Relaxed point defects in CaSc5Pd6 (P4/mmm)

Each is one defect in a periodic cell, named by the atoms that it adds and removes. Nearby atoms may have rearranged, and its site needn't be the most stable one. Unless it was free, the lattice is the bulk crystal's, which may come from another functional.

One Pd vacancy (Ca8Pd47Sc40), relaxed in r2SCAN:
95
Lattice="6.648 6.648 0 0 13.296 0 13.296 13.296 20.09" pbc="T T T"
Ca 3.337 3.337 0.003
Ca 0 6.648 -0.001
Ca 3.324 6.648 -0.001
Ca 6.635 6.635 0.003
Ca 0 9.972 -0.001
Ca 3.324 9.972 -0.001
Ca 6.635 9.984 0.003
Ca 3.337 13.283 0.003
Pd 1.662 5.015 2.079
Pd 4.986 4.986 2.076
Pd 1.662 8.31 2.069
Pd 4.957 8.31 2.079
Pd 1.662 11.605 2.079
Pd 4.986 11.634 2.076
Pd 5.015 14.958 2.079
Sc 3.31 3.31 3.475
Sc 3.33 6.642 3.508
Sc 6.662 6.662 3.475
Sc 3.33 9.978 3.508
Sc 6.662 9.958 3.475
Sc 3.31 13.31 3.475
Sc 6.642 13.29 3.508
Sc 6.642 16.626 3.508
Pd 4.986 4.986 5.183
Pd 4.991 8.31 5.214
Pd 8.31 8.31 5.196
Pd 4.986 11.634 5.183
Pd 8.31 11.629 5.214
Pd 4.981 14.958 5.214
Pd 8.31 14.958 5.217
Pd 8.31 18.287 5.214
Sc 6.646 6.646 6.776
Sc 6.646 9.974 6.776
Sc 9.974 9.974 6.776
Sc 6.646 13.294 6.787
Sc 9.974 13.294 6.787
Sc 6.646 16.622 6.787
Sc 9.974 16.622 6.787
Sc 9.974 19.942 6.776
Pd 8.31 8.31 8.422
Pd 8.31 11.629 8.418
Pd 11.634 11.634 8.415
Pd 8.31 14.958 8.427
Pd 11.638 14.958 8.418
Pd 8.31 18.286 8.418
Pd 11.634 18.282 8.415
Pd 11.629 21.606 8.418
Sc 6.647 6.647 10.04
Sc 6.647 9.972 10.04
Sc 9.972 9.972 10.04
Sc 6.648 13.296 10.041
Sc 9.972 13.296 10.041
Sc 6.648 16.62 10.041
Sc 9.972 16.62 10.041
Sc 9.972 19.943 10.04
Pd 8.31 8.31 11.664
Pd 8.31 11.633 11.659
Pd 11.634 11.634 11.663
Pd 8.31 14.958 11.662
Pd 11.635 14.958 11.659
Pd 8.31 18.283 11.659
Pd 11.634 18.282 11.663
Pd 11.633 21.606 11.659
Sc 9.972 9.972 13.302
Sc 9.973 13.295 13.299
Sc 13.296 13.296 13.302
Sc 9.973 16.621 13.299
Sc 13.296 16.62 13.302
Sc 9.972 19.944 13.302
Sc 13.295 19.943 13.299
Sc 13.295 23.269 13.299
Pd 11.634 11.634 14.881
Pd 11.635 14.958 14.876
Pd 14.958 14.958 14.883
Pd 11.634 18.282 14.881
Pd 14.958 18.281 14.876
Pd 11.633 21.606 14.876
Pd 14.958 21.606 14.872
Pd 14.958 24.931 14.876
Sc 13.297 13.297 16.602
Sc 13.297 16.619 16.602
Sc 16.619 16.619 16.602
Sc 13.295 19.943 16.594
Sc 16.621 19.943 16.594
Sc 13.295 23.269 16.594
Sc 16.621 23.269 16.594
Sc 16.619 26.593 16.602
Pd 14.958 18.281 18.026
Pd 18.282 18.282 18.026
Pd 14.958 21.606 18.02
Pd 18.283 21.606 18.026
Pd 14.958 24.931 18.026
Pd 18.282 24.93 18.026
Pd 18.281 28.254 18.026
Pd 14.958 14.958 18.056
